Relaxed structures from a DFT study of the step GeH3* → GeH* + H2(g) (at two bonded surface atoms (Ge-GeH3 and Ge-H)) on otherwise H-covered Ge(110)

They can include metastable forms, forms that only their symmetry keeps from distorting, and reference structures, such as a clean host or a free molecule. Many lattices were held, and may come from another functional. Learned potentials proposed many of the starting structures, and made any amorphous part.

A slab (61 Ge and 26 H atoms), relaxed in r2SCAN+rVV10 with the first 24 atoms held:
87
Lattice="12.0007 0 0 0 11.3144 0 0 0 22" pbc="T T F"
H 0 0.889 4.75
H 4 0.889 4.75
H 8.001 0.889 4.75
H 2 3.354 4.75
H 6 3.354 4.75
H 10.001 3.354 4.75
H 0 6.546 4.75
H 4 6.546 4.75
H 8.001 6.546 4.75
H 2 9.011 4.75
H 6 9.011 4.75
H 10.001 9.011 4.75
Ge 0 0 6.007
Ge 4 0 6.007
Ge 8.001 0 6.007
Ge 2 4.243 6.007
Ge 6 4.243 6.007
Ge 10.001 4.243 6.007
Ge 0 5.657 6.007
Ge 4 5.657 6.007
Ge 8.001 5.657 6.007
Ge 2 9.9 6.007
Ge 6 9.9 6.007
Ge 10.001 9.9 6.007
Ge 0 1.415 7.99
Ge 4 1.413 7.993
Ge 8 1.415 7.99
Ge 2.001 2.829 7.991
Ge 5.999 2.829 7.991
Ge 10 2.828 7.99
Ge 0.002 7.071 7.991
Ge 4 7.07 7.998
Ge 7.999 7.072 7.991
Ge 2.001 8.485 7.99
Ge 5.999 8.485 7.99
Ge 10 8.482 7.99
Ge 2.003 4.24 9.988
Ge 5.997 4.24 9.989
Ge 10 4.248 9.98
Ge 0.002 5.659 9.987
Ge 4 5.663 10.005
Ge 7.998 5.659 9.987
Ge 1.999 9.895 9.987
Ge 6 9.895 9.986
Ge 10.001 9.893 9.986
Ge 4 11.31 9.989
Ge 8.002 11.311 9.983
Ge 11.999 11.312 9.983
Ge 4 1.397 11.995
Ge 8.009 1.42 11.971
Ge 11.993 1.42 11.971
Ge 2.001 2.816 11.976
Ge 6 2.815 11.976
Ge 10.001 2.842 11.976
Ge -0.001 7.067 11.99
Ge 4 7.081 12.015
Ge 8.001 7.068 11.989
Ge 1.994 8.489 11.991
Ge 6.006 8.49 11.991
Ge 10.001 8.486 11.989
Ge 2.007 4.243 13.946
Ge 5.994 4.244 13.947
Ge 8.011 0.009 13.953
Ge 11.99 0.009 13.953
Ge 10.002 4.257 13.963
Ge 0.009 5.634 13.963
Ge 4 5.643 13.993
Ge 7.994 5.637 13.964
Ge 1.975 9.927 13.961
Ge 6.024 9.927 13.962
Ge 10.001 9.924 13.961
Ge 4 11.284 13.984
H 4 0.883 15.236
H 8.012 0.913 15.211
H 11.989 0.914 15.21
H 10.002 3.344 15.215
H 2.008 3.353 15.209
H 5.992 3.35 15.214
H 0.018 6.535 15.217
H 7.986 6.541 15.223
H 1.907 9.024 15.217
H 6.091 9.024 15.217
H 10.001 9.028 15.225
Ge 4.002 6.709 16.181
H 3.993 8.234 16.152
H 2.764 6.23 16.946
H 5.251 6.244 16.936

A slab (61 Ge and 26 H atoms), relaxed in rev-vdW-DF2 with the first 24 atoms held:
87
Lattice="12.0007 0 0 0 11.3144 0 0 0 22" pbc="T T F"
H 0 0.889 4.75
H 4 0.889 4.75
H 8.001 0.889 4.75
H 2 3.354 4.75
H 6 3.354 4.75
H 10.001 3.354 4.75
H 0 6.546 4.75
H 4 6.546 4.75
H 8.001 6.546 4.75
H 2 9.011 4.75
H 6 9.011 4.75
H 10.001 9.011 4.75
Ge 0 0 6.007
Ge 4 0 6.007
Ge 8.001 0 6.007
Ge 2 4.243 6.007
Ge 6 4.243 6.007
Ge 10.001 4.243 6.007
Ge 0 5.657 6.007
Ge 4 5.657 6.007
Ge 8.001 5.657 6.007
Ge 2 9.9 6.007
Ge 6 9.9 6.007
Ge 10.001 9.9 6.007
Ge 0.001 1.404 8.036
Ge 4 1.401 8.04
Ge 7.999 1.403 8.036
Ge 2.003 2.841 8.036
Ge 5.998 2.841 8.036
Ge 10 2.839 8.034
Ge 0.002 7.059 8.036
Ge 4 7.057 8.045
Ge 7.998 7.06 8.036
Ge 2.001 8.495 8.034
Ge 5.999 8.496 8.035
Ge 10 8.492 8.034
Ge 3.999 0.006 10.086
Ge 8.002 0.005 10.077
Ge 11.999 0.006 10.076
Ge 2.005 4.231 10.083
Ge 5.995 4.231 10.083
Ge 10 4.241 10.07
Ge 0.004 5.67 10.082
Ge 4 5.677 10.108
Ge 7.997 5.67 10.082
Ge 2 9.883 10.08
Ge 5.998 9.884 10.081
Ge 10.001 9.88 10.079
Ge 3.999 1.382 12.142
Ge 8.011 1.41 12.11
Ge 11.99 1.411 12.11
Ge 2.002 2.832 12.121
Ge 5.998 2.827 12.118
Ge 10 2.861 12.116
Ge -0.001 7.05 12.137
Ge 8.001 7.054 12.134
Ge 1.992 8.503 12.136
Ge 6.007 8.504 12.136
Ge 10.001 8.498 12.133
Ge 4 7.07 12.173
Ge 11.987 0.03 14.15
Ge 2.01 4.235 14.142
Ge 5.986 4.229 14.147
Ge 8.013 0.03 14.151
Ge 10.006 4.248 14.164
Ge 0.016 5.643 14.161
Ge 7.991 5.649 14.168
Ge 3.995 5.657 14.208
Ge 1.97 9.915 14.162
Ge 6.03 9.915 14.163
Ge 10 9.911 14.162
Ge 4 11.296 14.191
H 4 0.948 15.43
H 8.015 0.989 15.396
H 11.986 0.988 15.396
H 2.005 3.296 15.387
H 5.989 3.28 15.402
H 10.008 3.278 15.401
H 0.027 6.593 15.397
H 7.982 6.61 15.413
H 1.887 8.96 15.404
H 6.111 8.959 15.405
H 10.001 8.963 15.416
Ge 4.004 6.737 16.417
H 3.994 8.273 16.392
H 2.759 6.248 17.189
H 5.268 6.265 17.168

A slab (61 Ge and 26 H atoms), relaxed in PBEsol with the first 24 atoms held:
87
Lattice="12.0007 0 0 0 11.3144 0 0 0 22" pbc="T T F"
H 0 0.889 4.75
H 4 0.889 4.75
H 8.001 0.889 4.75
H 2 3.354 4.75
H 6 3.354 4.75
H 10.001 3.354 4.75
H 0 6.546 4.75
H 4 6.546 4.75
H 8.001 6.546 4.75
H 2 9.011 4.75
H 6 9.011 4.75
H 10.001 9.011 4.75
Ge 0 0 6.007
Ge 4 0 6.007
Ge 8.001 0 6.007
Ge 2 4.243 6.007
Ge 6 4.243 6.007
Ge 10.001 4.243 6.007
Ge 0 5.657 6.007
Ge 4 5.657 6.007
Ge 8.001 5.657 6.007
Ge 2 9.9 6.007
Ge 6 9.9 6.007
Ge 10.001 9.9 6.007
Ge 0.001 1.412 8.002
Ge 4 1.41 8.005
Ge 8 1.411 8.003
Ge 2.002 2.833 8.003
Ge 5.999 2.833 8.003
Ge 10.001 2.833 8.003
Ge 0.002 7.068 8.002
Ge 4 7.066 8.01
Ge 7.999 7.068 8.003
Ge 2.001 8.488 8.002
Ge 5.999 8.489 8.002
Ge 10.001 8.486 8.002
Ge 4 0.001 10.017
Ge 8.003 0.001 10.011
Ge 11.999 0.001 10.01
Ge 2.003 4.238 10.015
Ge 5.997 4.238 10.016
Ge 10 4.246 10.009
Ge 0.003 5.664 10.015
Ge 4 5.667 10.034
Ge 7.997 5.664 10.016
Ge 2 9.892 10.013
Ge 6 9.893 10.014
Ge 10.001 9.89 10.013
Ge 3.999 1.396 12.035
Ge 8.009 1.414 12.016
Ge 11.994 1.415 12.015
Ge 2.001 2.824 12.02
Ge 6 2.821 12.019
Ge 10.001 2.845 12.019
Ge 0 7.063 12.032
Ge 8.002 7.066 12.032
Ge 1.995 8.494 12.033
Ge 6.005 8.494 12.033
Ge 10.002 8.49 12.032
Ge 4 7.075 12.06
Ge 8.01 0.007 14.013
Ge 11.992 0.008 14.012
Ge 2.008 4.247 14
Ge 5.989 4.244 14.004
Ge 10.006 4.257 14.019
Ge 0.013 5.636 14.014
Ge 7.994 5.638 14.021
Ge 1.981 9.922 14.02
Ge 6.02 9.922 14.02
Ge 10.001 9.918 14.02
Ge 4 11.292 14.037
Ge 3.996 5.649 14.056
H 4 0.909 15.293
H 8.011 0.932 15.274
H 11.99 0.933 15.273
H 2.003 3.341 15.261
H 5.99 3.329 15.274
H 10.009 3.324 15.275
H 0.023 6.551 15.268
H 7.986 6.562 15.284
H 1.93 8.999 15.28
H 6.068 8.998 15.281
H 10.002 9.001 15.287
Ge 4 6.734 16.237
H 3.991 8.266 16.179
H 2.756 6.26 17.01
H 5.257 6.274 16.997

A slab (61 Ge and 24 H atoms), relaxed in r2SCAN+rVV10 with the first 24 atoms held:
85
Lattice="12.0007 0 0 0 11.3144 0 0 0 21" pbc="T T F"
H 0 0.889 4.75
H 4 0.889 4.75
H 8.001 0.889 4.75
H 2 3.354 4.75
H 6 3.354 4.75
H 10.001 3.354 4.75
H 0 6.546 4.75
H 4 6.546 4.75
H 8.001 6.546 4.75
H 2 9.011 4.75
H 6 9.011 4.75
H 10.001 9.011 4.75
Ge 0 0 6.007
Ge 4 0 6.007
Ge 8.001 0 6.007
Ge 2 4.243 6.007
Ge 6 4.243 6.007
Ge 10.001 4.243 6.007
Ge 0 5.657 6.007
Ge 4 5.657 6.007
Ge 8.001 5.657 6.007
Ge 2 9.9 6.007
Ge 6 9.9 6.007
Ge 10.001 9.9 6.007
Ge 0.001 1.412 7.995
Ge 3.999 1.412 7.994
Ge 8 1.412 7.992
Ge 2 2.827 7.994
Ge 6 2.827 7.99
Ge 10.001 2.828 7.991
Ge 0 7.071 7.992
Ge 3.999 7.075 7.991
Ge 8.001 7.077 7.991
Ge 1.998 8.486 7.995
Ge 5.997 8.486 7.99
Ge 10.006 8.487 7.992
Ge 0.009 0.008 10.001
Ge 6.004 4.244 9.981
Ge 9.998 4.245 9.983
Ge 2.005 4.261 9.98
Ge 4.006 5.668 9.993
Ge 8 5.665 9.986
Ge 11.998 5.665 9.994
Ge 1.997 9.885 10.004
Ge 5.992 9.891 9.992
Ge 10.009 9.892 9.995
Ge 3.99 11.312 9.991
Ge 8.001 11.294 9.978
Ge 0.01 1.446 11.992
Ge 4.008 1.423 11.983
Ge 8.007 1.384 11.969
Ge 6.021 2.807 11.954
Ge 9.988 2.82 11.968
Ge 2.025 2.866 11.983
Ge 3.985 7.06 12.014
Ge 7.993 7.067 11.993
Ge 11.997 7.061 12.007
Ge 1.991 8.488 12.025
Ge 5.99 8.479 11.994
Ge 9.998 8.481 11.997
Ge 5.996 4.203 13.936
Ge 9.969 4.226 13.949
Ge 4.001 0.006 13.965
Ge 11.991 0.02 13.963
Ge 1.978 4.255 14.033
Ge 7.979 5.617 13.955
Ge 11.953 5.618 13.977
Ge 5.99 9.915 13.966
Ge 10.005 9.922 13.965
Ge 1.99 9.956 13.978
Ge 7.997 11.294 13.962
Ge 4.106 5.71 14.061
H 1.858 3.17 15.129
H 4.015 0.916 15.219
H 7.994 0.899 15.209
H 11.972 0.915 15.227
H 6.014 3.305 15.199
H 9.966 3.316 15.202
H 7.97 6.508 15.223
H 11.866 6.526 15.217
H 5.979 9.013 15.227
H 10.023 9.028 15.23
H 1.98 9.084 15.254
H 2.19 7.075 15.715
Ge 3.07 5.858 16.222

A slab (61 Ge and 24 H atoms), relaxed in rev-vdW-DF2 with the first 24 atoms held:
85
Lattice="12.0007 0 0 0 11.3144 0 0 0 21" pbc="T T F"
H 0 0.889 4.75
H 4 0.889 4.75
H 8.001 0.889 4.75
H 2 3.354 4.75
H 6 3.354 4.75
H 10.001 3.354 4.75
H 0 6.546 4.75
H 4 6.546 4.75
H 8.001 6.546 4.75
H 2 9.011 4.75
H 6 9.011 4.75
H 10.001 9.011 4.75
Ge 0 0 6.007
Ge 4 0 6.007
Ge 8.001 0 6.007
Ge 2 4.243 6.007
Ge 6 4.243 6.007
Ge 10.001 4.243 6.007
Ge 0 5.657 6.007
Ge 4 5.657 6.007
Ge 8.001 5.657 6.007
Ge 2 9.9 6.007
Ge 6 9.9 6.007
Ge 10.001 9.9 6.007
Ge 0.001 1.4 8.041
Ge 3.999 1.399 8.039
Ge 8 1.399 8.038
Ge 2.001 2.837 8.038
Ge 6 2.839 8.033
Ge 10.001 2.838 8.035
Ge 0 7.059 8.035
Ge 3.999 7.062 8.037
Ge 8.002 7.07 8.034
Ge 1.998 8.497 8.038
Ge 5.995 8.499 8.036
Ge 10.009 8.503 8.038
Ge 0.013 0.025 10.101
Ge 3.986 0.009 10.085
Ge 2.004 4.25 10.074
Ge 6.003 4.237 10.07
Ge 9.998 4.237 10.072
Ge 4.004 5.679 10.091
Ge 8 5.678 10.076
Ge 11.999 5.677 10.086
Ge 1.995 9.874 10.095
Ge 5.987 9.88 10.088
Ge 10.014 9.885 10.092
Ge 8.001 11.3 10.07
Ge 0.012 1.441 12.144
Ge 4.006 1.411 12.127
Ge 8.008 1.366 12.111
Ge 6.023 2.816 12.088
Ge 9.985 2.834 12.105
Ge 2.028 2.888 12.137
Ge 11.996 7.044 12.149
Ge 7.99 7.05 12.135
Ge 5.985 8.487 12.137
Ge 9.996 8.489 12.138
Ge 3.977 7.043 12.167
Ge 1.988 8.504 12.164
Ge 5.978 4.186 14.125
Ge 9.973 4.213 14.144
Ge 4.001 0.021 14.166
Ge 11.987 0.03 14.169
Ge 1.99 4.255 14.243
Ge 7.971 5.623 14.153
Ge 11.959 5.625 14.167
Ge 1.988 9.939 14.181
Ge 5.988 9.897 14.167
Ge 10.002 9.902 14.165
Ge 7.995 11.306 14.165
Ge 4.106 5.74 14.283
H 1.845 3.122 15.308
H 4.015 0.982 15.409
H 7.995 0.964 15.399
H 11.964 0.973 15.425
H 6.008 3.237 15.378
H 9.972 3.249 15.384
H 7.962 6.571 15.407
H 11.866 6.591 15.382
H 5.976 8.944 15.417
H 1.984 8.994 15.432
H 10.02 8.955 15.419
H 2.17 7.057 16.06
Ge 3.095 5.819 16.487

A slab (61 Ge and 24 H atoms), relaxed in PBEsol with the first 24 atoms held:
85
Lattice="12.0007 0 0 0 11.3144 0 0 0 21" pbc="T T F"
H 0 0.889 4.75
H 4 0.889 4.75
H 8.001 0.889 4.75
H 2 3.354 4.75
H 6 3.354 4.75
H 10.001 3.354 4.75
H 0 6.546 4.75
H 4 6.546 4.75
H 8.001 6.546 4.75
H 2 9.011 4.75
H 6 9.011 4.75
H 10.001 9.011 4.75
Ge 0 0 6.007
Ge 4 0 6.007
Ge 8.001 0 6.007
Ge 2 4.243 6.007
Ge 6 4.243 6.007
Ge 10.001 4.243 6.007
Ge 0 5.657 6.007
Ge 4 5.657 6.007
Ge 8.001 5.657 6.007
Ge 2 9.9 6.007
Ge 6 9.9 6.007
Ge 10.001 9.9 6.007
Ge 0.002 1.408 8.008
Ge 3.999 1.408 8.005
Ge 8.002 1.407 8.004
Ge 2.001 2.831 8.006
Ge 6 2.831 8.001
Ge 10.002 2.832 8.003
Ge 0 7.067 8.004
Ge 4 7.071 8.001
Ge 8.001 7.074 8.003
Ge 1.998 8.49 8.007
Ge 5.997 8.492 8.003
Ge 10.006 8.494 8.007
Ge 0.015 0.016 10.033
Ge 3.987 0.004 10.021
Ge 6.003 4.24 10.008
Ge 9.998 4.24 10.012
Ge 2.005 4.259 10.007
Ge 4.007 5.672 10.017
Ge 8.001 5.668 10.013
Ge 11.997 5.67 10.024
Ge 1.997 9.878 10.034
Ge 5.992 9.891 10.02
Ge 10.013 9.892 10.028
Ge 8.003 11.299 10.007
Ge 0.014 1.448 12.044
Ge 4.005 1.419 12.033
Ge 8.006 1.379 12.016
Ge 6.02 2.811 11.999
Ge 9.986 2.823 12.013
Ge 2.027 2.883 12.036
Ge 7.992 7.061 12.036
Ge 5.989 8.48 12.033
Ge 10 8.483 12.043
Ge 3.983 7.05 12.057
Ge 11.998 7.051 12.059
Ge 1.991 8.491 12.069
Ge 4.006 0.003 14.027
Ge 11.998 0.02 14.028
Ge 5.98 4.199 13.998
Ge 9.955 4.22 14.01
Ge 7.965 5.619 14.015
Ge 11.939 5.612 14.043
Ge 1.995 9.945 14.041
Ge 5.995 9.907 14.021
Ge 10.01 9.92 14.027
Ge 7.999 11.295 14.025
Ge 1.966 4.252 14.119
Ge 4.106 5.728 14.129
H 1.837 3.115 15.173
H 4.022 0.931 15.284
H 7.994 0.921 15.274
H 11.98 0.935 15.295
H 6.007 3.283 15.265
H 9.949 3.287 15.263
H 7.962 6.533 15.283
H 11.85 6.542 15.278
H 1.991 9.008 15.293
H 5.985 8.984 15.283
H 10.027 9.005 15.294
H 2.118 7.122 15.629
Ge 2.926 5.869 16.216
